Relaxed structures: P3121 Te(10-10) on R-3m Ba3V2O8(01-15)

5 cells of Te(10-10) on 2 of Ba3V2O8(01-15), with [0001] along [2-1-10]; the film is strained by −2.2% and −3.4% in the plane and +4.2% along its normal. The learned potential PET-MAD placed the film on the substrate, for up to three pairs of terminations. DFT then relaxed up to 6 Å on each side of the interface, with the rest of the substrate held and the rest of the film rigid, and the same atoms of each slab alone.

The interface (Ba36O96Te90V24), relaxed in r2SCAN+rVV10:
246
Lattice="5.7508 0 0 0 21.8396 0 0 0 57.6" pbc="T T F"
O 0.005 1.685 7.274
O 2.88 12.604 7.274
O 1.44 4.971 7.458
O 4.306 4.975 7.457
O 1.431 15.895 7.457
O 4.316 15.891 7.458
O 2.87 9.807 7.81
O 5.745 20.727 7.81
Ba 2.873 2.95 8.345
V 5.749 5.225 8.299
Ba 5.749 13.87 8.345
V 2.873 16.145 8.299
V 0 0.516 8.44
Ba 2.875 7.049 8.375
V 2.875 11.435 8.44
Ba 0 17.968 8.375
Ba 0.002 9.553 8.482
Ba 2.877 20.473 8.482
O 0.001 6.923 8.72
O 2.876 17.843 8.72
O 1.432 0.756 9.393
O 4.321 0.764 9.393
O 1.446 11.683 9.393
O 4.307 11.676 9.393
O 5.744 4.279 9.728
O 2.869 15.199 9.728
O 2.874 5.631 10.507
O 1.464 8.743 10.546
O 4.282 8.738 10.541
O 5.749 16.551 10.507
O 1.406 19.657 10.541
O 4.34 19.663 10.546
O 2.873 2.865 11.047
O 5.748 13.785 11.047
Ba 0 2.405 11.482
V 2.875 8.971 11.492
Ba 2.876 13.325 11.482
V 0 19.891 11.492
Ba 5.748 6.66 11.565
Ba 2.873 17.58 11.565
Ba 2.877 0.108 11.728
V 2.875 4.448 11.724
Ba 0.001 11.028 11.728
V 0 15.368 11.724
O 2.876 10.573 12.102
O 0.001 21.493 12.102
O 1.476 4.647 12.693
O 4.274 4.647 12.693
O 1.399 15.567 12.693
O 4.352 15.567 12.693
O 2.875 7.875 12.784
O 0 18.794 12.784
O 0 9.305 13.666
O 2.875 20.224 13.666
O 1.476 1.613 13.756
O 4.274 1.613 13.756
O 1.399 12.532 13.756
O 4.352 12.532 13.756
O 0 6.591 14.354
O 2.875 17.51 14.354
V 2.875 1.847 14.725
V 0 12.767 14.725
Ba 2.875 6.184 14.762
Ba 2.875 10.482 14.843
Ba 0 17.103 14.762
Ba 0 21.402 14.843
Ba 0 3.862 14.923
Ba 2.875 14.781 14.923
V 0 8.198 14.96
V 2.875 19.117 14.96
O 2.875 3.454 15.331
O 0 14.374 15.331
O 1.399 8.433 15.929
O 4.352 8.433 15.929
O 1.476 19.352 15.929
O 4.274 19.352 15.929
O 2.875 0.741 16.02
O 0 11.66 16.02
O 0 2.171 16.902
O 2.875 13.09 16.902
O 1.399 5.398 16.992
O 4.352 5.398 16.992
O 1.476 16.318 16.992
O 4.274 16.318 16.992
O 2.875 10.376 17.59
O 0 21.296 17.59
V 0 5.633 17.961
Ba 0 9.969 17.998
V 2.875 16.553 17.961
Ba 2.875 20.889 17.998
Ba 2.875 3.348 18.079
Ba 0 14.268 18.079
V 0 1.064 18.197
Ba 2.875 7.647 18.159
V 2.875 11.983 18.197
Ba 0 18.567 18.159
O 0 7.24 18.567
O 2.875 18.16 18.567
O 1.399 1.299 19.165
O 4.352 1.299 19.165
O 1.476 12.218 19.165
O 4.274 12.218 19.165
O 0 4.526 19.256
O 2.875 15.446 19.256
O 2.875 5.956 20.138
O 0 16.876 20.138
O 1.476 9.184 20.228
O 4.274 9.184 20.228
O 1.399 20.104 20.228
O 4.352 20.104 20.228
O 2.884 3.258 20.816
O 5.743 14.174 20.822
Ba 0.023 2.817 21.202
V 2.873 9.393 21.196
Ba 2.863 13.745 21.206
V 0.002 20.3 21.199
Ba 0.024 7.147 21.332
Ba 2.863 18.064 21.335
Ba 2.867 0.498 21.411
V 2.891 4.857 21.432
Ba 0.011 11.426 21.428
V 5.742 15.777 21.435
O 2.851 10.987 21.85
O 0.023 0.052 21.861
O 1.483 5.056 22.39
O 4.298 5.103 22.385
O 2.826 8.219 22.421
O 1.406 15.965 22.386
O 4.339 16.015 22.39
O 0.037 19.11 22.41
O 5.507 9.573 23.216
O 3.085 20.47 23.17
O 4.232 2.177 23.331
O 4.398 13.093 23.372
O 1.408 2.108 23.699
O 1.452 12.983 23.747
O 0.098 6.914 24.165
O 2.809 17.835 24.164
V 2.944 2.389 24.461
Ba 0.024 4.278 24.509
Ba 2.929 6.755 24.533
V 5.681 13.317 24.502
Ba 2.837 15.177 24.518
Ba 5.468 -0.001 24.554
V 0.031 8.603 24.602
Ba 3.163 10.869 24.562
Ba 5.682 17.703 24.568
V 2.82 19.527 24.573
O 3.014 4.015 25.064
O 5.67 14.949 25.065
O 1.518 8.974 25.322
O 1.299 19.859 25.267
O 3.264 1.231 25.613
O 4.434 8.757 25.6
O 4.143 19.756 25.584
O 5.328 12.211 25.717
Te 1.526 12.033 27.771
Te 1.609 3.177 27.931
Te 1.655 7.627 27.915
Te 1.611 16.288 27.869
Te 1.701 20.684 27.976
Te 5.453 5.801 28.832
Te 5.348 10.198 28.809
Te 5.338 14.51 28.845
Te 5.394 1.442 28.934
Te 5.415 19.047 28.971
Te 3.436 12.011 29.825
Te 3.494 16.367 29.939
Te 3.498 3.294 30.003
Te 3.542 7.63 29.966
Te 3.48 20.817 30.108
Te 1.469 1.135 31.904
Te 1.487 5.495 31.907
Te 1.476 9.858 31.889
Te 1.473 14.219 31.901
Te 1.476 18.605 31.892
Te 5.267 3.712 32.957
Te 5.267 8.08 32.957
Te 5.267 12.448 32.957
Te 5.267 16.815 32.957
Te 5.267 21.183 32.957
Te 3.352 1.14 34.015
Te 3.352 5.508 34.015
Te 3.352 9.876 34.015
Te 3.352 14.244 34.015
Te 3.352 18.612 34.015
Te 1.439 3.329 35.924
Te 1.439 7.697 35.924
Te 1.439 12.065 35.924
Te 1.439 16.433 35.924
Te 1.439 20.8 35.924
Te 5.267 1.528 36.986
Te 5.267 5.896 36.986
Te 5.267 10.264 36.986
Te 5.267 14.632 36.986
Te 5.267 18.999 36.986
Te 3.352 3.324 38.044
Te 3.352 7.692 38.044
Te 3.352 12.06 38.044
Te 3.352 16.428 38.044
Te 3.352 20.796 38.044
Te 1.439 1.145 39.954
Te 1.439 5.513 39.954
Te 1.439 9.881 39.954
Te 1.439 14.249 39.954
Te 1.439 18.616 39.954
Te 5.267 3.712 41.016
Te 5.267 8.08 41.016
Te 5.267 12.448 41.016
Te 5.267 16.815 41.016
Te 5.267 21.183 41.016
Te 3.352 1.14 42.074
Te 3.352 5.508 42.074
Te 3.352 9.876 42.074
Te 3.352 14.244 42.074
Te 3.352 18.612 42.074
Te 1.439 3.329 43.983
Te 1.439 7.697 43.983
Te 1.439 12.065 43.983
Te 1.439 16.433 43.983
Te 1.439 20.8 43.983
Te 5.267 1.528 45.045
Te 5.267 5.896 45.045
Te 5.267 10.264 45.045
Te 5.267 14.632 45.045
Te 5.267 18.999 45.045
Te 3.301 3.3 46.103
Te 3.301 7.668 46.103
Te 3.301 12.035 46.103
Te 3.301 16.403 46.103
Te 3.301 20.771 46.103
Te 1.197 1.097 48.128
Te 1.197 5.465 48.128
Te 1.197 9.833 48.128
Te 1.197 14.201 48.128
Te 1.197 18.569 48.128
Te 5.013 3.682 49.271
Te 5.013 8.05 49.271
Te 5.013 12.418 49.271
Te 5.013 16.785 49.271
Te 5.013 21.153 49.271
Te 3.042 1.051 50.243
Te 3.042 5.418 50.243
Te 3.042 9.786 50.243
Te 3.042 14.154 50.243
Te 3.042 18.522 50.243

The strained slab of P3121 Te(10-10) alone (Te90), relaxed in r2SCAN+rVV10:
90
Lattice="5.7508 0 0 0 21.8396 0 0 0 35.84" pbc="T T F"
Te 1.639 3.274 6.732
Te 1.64 7.643 6.732
Te 1.639 12.01 6.733
Te 1.64 16.379 6.731
Te 1.639 20.745 6.732
Te 5.42 1.528 7.727
Te 5.421 5.896 7.728
Te 5.418 10.264 7.726
Te 5.421 14.633 7.729
Te 5.419 18.999 7.726
Te 3.49 3.32 8.809
Te 3.49 7.687 8.81
Te 3.49 12.056 8.809
Te 3.489 16.423 8.81
Te 3.49 20.791 8.809
Te 1.424 1.159 10.818
Te 1.424 5.526 10.818
Te 1.424 9.894 10.818
Te 1.424 14.262 10.818
Te 1.425 18.63 10.818
Te 5.2 3.759 11.876
Te 5.2 8.126 11.876
Te 5.2 12.494 11.876
Te 5.2 16.862 11.876
Te 5.2 21.23 11.876
Te 3.285 1.187 12.933
Te 3.285 5.555 12.933
Te 3.285 9.923 12.933
Te 3.285 14.291 12.933
Te 3.285 18.659 12.933
Te 1.373 3.376 14.843
Te 1.373 7.743 14.843
Te 1.373 12.111 14.843
Te 1.373 16.479 14.843
Te 1.373 20.847 14.843
Te 5.2 1.575 15.905
Te 5.2 5.942 15.905
Te 5.2 10.31 15.905
Te 5.2 14.678 15.905
Te 5.2 19.046 15.905
Te 3.285 3.371 16.963
Te 3.285 7.739 16.963
Te 3.285 12.107 16.963
Te 3.285 16.474 16.963
Te 3.285 20.843 16.963
Te 1.373 1.192 18.873
Te 1.373 5.56 18.873
Te 1.373 9.928 18.873
Te 1.373 14.295 18.873
Te 1.373 18.663 18.873
Te 5.2 3.759 19.935
Te 5.2 8.126 19.935
Te 5.2 12.494 19.935
Te 5.2 16.862 19.935
Te 5.2 21.23 19.935
Te 3.285 1.187 20.992
Te 3.285 5.555 20.992
Te 3.285 9.923 20.992
Te 3.285 14.291 20.992
Te 3.285 18.659 20.992
Te 1.373 3.376 22.902
Te 1.373 7.743 22.902
Te 1.373 12.111 22.902
Te 1.373 16.479 22.902
Te 1.373 20.847 22.902
Te 5.2 1.575 23.964
Te 5.2 5.942 23.964
Te 5.2 10.31 23.964
Te 5.2 14.678 23.964
Te 5.2 19.046 23.964
Te 3.235 3.346 25.022
Te 3.235 7.714 25.022
Te 3.235 12.082 25.022
Te 3.235 16.45 25.022
Te 3.235 20.818 25.022
Te 1.13 1.144 27.047
Te 1.13 5.512 27.047
Te 1.13 9.88 27.047
Te 1.13 14.248 27.047
Te 1.13 18.616 27.047
Te 4.947 3.728 28.19
Te 4.947 8.096 28.19
Te 4.947 12.464 28.19
Te 4.947 16.832 28.19
Te 4.947 21.2 28.19
Te 2.975 1.097 29.162
Te 2.975 5.465 29.162
Te 2.975 9.833 29.162
Te 2.975 14.201 29.162
Te 2.975 18.569 29.162
